Relaxed point defects in Pr4Ca3C2Br10 (P-1)

Each is one defect in a periodic cell, named by the atoms that it adds and removes. Nearby atoms may have rearranged, and its site needn't be the most stable one. Unless it was free, the lattice is the bulk crystal's, which may come from another functional.

One Pr vacancy (Br40C8Ca12Pr15, net moment 1 μB), relaxed in r2SCAN+rVV10:
75
Lattice="-0.2519 9.7864 -7.1549 9.9205 11.0439 -14.5605 -4.8494 -16.1494 -7.0732" pbc="T T T"
Br 5.213 1.094 -24.152
Br 6.222 6.362 -24.167
Pr 5.065 -2.176 -23.487
Pr 2.567 2.343 -23.232
Br 7.181 10.601 -22.489
Br 8.605 16.715 -22.517
Br 2.544 -0.559 -22.402
Ca 7.229 7.809 -21.885
C 4.246 3.082 -21.658
Ca -0.154 -0.847 -21.469
C 3.108 2.933 -20.853
Br 4.613 7.606 -20.879
C 8.931 19.923 -20.632
Pr 3.86 0.725 -19.9
Pr 4.554 4.737 -19.919
Ca 8.19 11.726 -19.92
Br 3.41 -2.566 -19.543
Br 0.922 0.415 -19.008
Br 8.18 8.862 -19.033
Br 4.678 10.823 -19.006
Br 6.185 2.363 -18.913
Br 5.333 5.724 -17.076
Br 7.392 12.392 -17.102
Br 1.689 -4.954 -16.973
Br -2.177 -3.022 -17.016
Br 4.113 0.165 -16.964
Br 2.654 8.657 -16.731
Ca 5.305 2.767 -16.157
Pr 2.34 5.304 -16.206
Ca 3.87 11.414 -16.203
Ca -2.199 -5.88 -16.049
Pr 9.121 10.215 -15.865
Pr 1.624 1.465 -15.743
C 3.126 3.324 -15.444
Br 1.466 -1.721 -15.212
Br 5.969 9.477 -15.221
Br -0.079 -7.879 -15.128
Br -1.551 0.758 -15.116
Ca 6.142 6.725 -14.461
Ca -1.186 -2.003 -14.399
Br 6.346 3.978 -13.664
Br 3.415 6.499 -13.62
Br 4.845 12.592 -13.621
Br -1.142 -4.744 -13.512
C 1.671 1.407 -13.34
Pr 3.18 3.224 -13.061
Pr -4.325 -5.454 -12.829
Ca 1.125 -6.557 -12.729
Ca 7.044 10.789 -12.712
Pr 2.429 -0.597 -12.583
Ca -0.5 1.873 -12.55
Pr 0.929 8.008 -12.46
Br 2.154 -3.9 -12.015
Br 0.677 4.637 -12.039
Br 6.984 7.673 -11.878
Br -0.499 -1.003 -11.657
Br 3.467 9.646 -11.744
Br -2.665 -7.716 -11.544
Br 0.211 -6.141 -9.918
Br 4.125 4.544 -9.937
Br -1.292 2.494 -9.744
Br 1.438 7.505 -9.474
Pr 1.192 4.101 -9.066
Ca -3.696 -7.434 -8.545
Pr 0.413 0.282 -8.521
C 1.936 2.115 -8.268
C -4.109 -15.176 -8.107
Br 0.12 -2.98 -7.923
Br 2.236 5.296 -6.458
Br -3.692 -11.874 -6.417
Br -2.44 -5.91 -6.283
C 0.468 0.204 -6.134
Pr 1.99 2.027 -5.874
Pr -0.226 6.857 -5.389
Br -0.503 3.429 -4.858
